Relaxed point defects in Hf5Si3 (P63/mcm)

Each is one defect in a periodic cell, named by the atoms that it adds and removes. Nearby atoms may have rearranged, and its site needn't be the most stable one. Unless it was free, the lattice is the bulk crystal's, which may come from another functional.

One Hf vacancy (Hf29Si18), relaxed in r2SCAN:
47
Lattice="7.8629 0 -5.4791 -3.9315 6.8095 -5.4791 3.9315 6.8095 5.4791" pbc="T T T"
Hf 4.937 8.539 -6.856
Si 6.317 10.974 -6.875
Si 6.318 2.663 -6.817
Hf 4.915 5.099 -6.839
Si -0.86 6.803 -6.839
Hf 1.957 6.806 -6.845
Hf 0.012 9.072 -5.479
Hf 0 4.54 -5.448
Hf 6.873 1.707 -4.119
Si 1.518 2.661 -4.083
Si 5.465 4.14 -4.141
Hf 2.936 5.074 -4.103
Hf -1.931 6.815 -4.103
Si 0.868 6.794 -4.083
Hf 5.905 6.813 -4.119
Si 8.716 6.816 -4.141
Hf 2.947 8.521 -4.113
Si 5.462 9.473 -4.119
Si 1.541 10.962 -4.119
Hf 6.873 11.911 -4.113
Hf 7.863 4.54 -2.928
Hf 3.931 2.267 -2.74
Hf 0.003 9.081 -2.74
Hf 7.86 9.081 -2.74
Hf 3.931 11.349 -2.74
Hf 0 4.54 -2.551
Hf 0.99 1.707 -1.36
Si 6.345 2.661 -1.396
Hf 4.927 5.074 -1.376
Hf 1.958 6.813 -1.36
Si 6.995 6.794 -1.396
Hf 9.794 6.815 -1.376
Hf 4.916 8.521 -1.366
Si 2.401 9.473 -1.36
Si 6.322 10.962 -1.36
Hf 0.99 11.911 -1.366
Si 2.398 4.14 -1.338
Si -0.853 6.816 -1.338
Hf 7.863 4.54 -0.031
Hf 0 9.094 0
Hf 7.851 9.072 0
Si 1.545 2.663 1.338
Hf 2.948 5.099 1.36
Hf 5.905 6.806 1.366
Si 8.722 6.803 1.36
Hf 2.926 8.539 1.376
Si 1.546 10.974 1.396

One Si vacancy (Hf30Si17), relaxed in r2SCAN:
47
Lattice="7.8629 0 -5.4791 -3.9315 6.8095 -5.4791 3.9315 6.8095 5.4791" pbc="T T T"
Si 6.332 2.676 -6.871
Si -0.88 6.809 -6.857
Hf 1.97 6.809 -6.949
Si 6.332 10.943 -6.871
Hf 4.914 5.1 -6.847
Hf 4.914 8.519 -6.847
Hf 3.925 2.289 -5.482
Hf 0.015 4.624 -5.481
Hf 0.015 8.995 -5.481
Hf 3.925 11.33 -5.482
Hf 6.87 1.729 -4.12
Si 1.525 2.692 -4.113
Si 5.445 4.164 -4.103
Hf 2.919 5.149 -4.099
Hf -2.021 6.809 -4.106
Hf 5.939 6.809 -4.109
Si 8.734 6.809 -4.071
Hf 2.919 8.47 -4.099
Si 5.445 9.455 -4.103
Si 1.525 10.926 -4.113
Hf 6.87 11.89 -4.12
Hf 3.924 2.277 -2.739
Hf 7.858 4.53 -2.741
Hf 0.021 4.62 -2.732
Hf 0.021 8.999 -2.732
Hf 7.858 9.089 -2.741
Hf 3.924 11.342 -2.739
Hf 0.986 1.734 -1.382
Si 6.323 2.637 -1.362
Si 2.41 4.156 -1.353
Hf 4.938 5.08 -1.358
Si -0.866 6.809 -1.366
Si 7.006 6.809 -1.365
Hf 9.829 6.809 -1.374
Hf 4.938 8.539 -1.358
Si 2.41 9.463 -1.353
Si 6.323 10.982 -1.362
Hf 0.986 11.885 -1.382
Hf 1.988 6.809 -1.266
Hf 0 4.542 0
Hf 0 9.077 0
Si 8.719 6.809 1.327
Si 1.549 2.653 1.366
Hf 2.939 5.074 1.372
Hf 5.901 6.809 1.365
Hf 2.939 8.545 1.372
Si 1.549 10.966 1.366
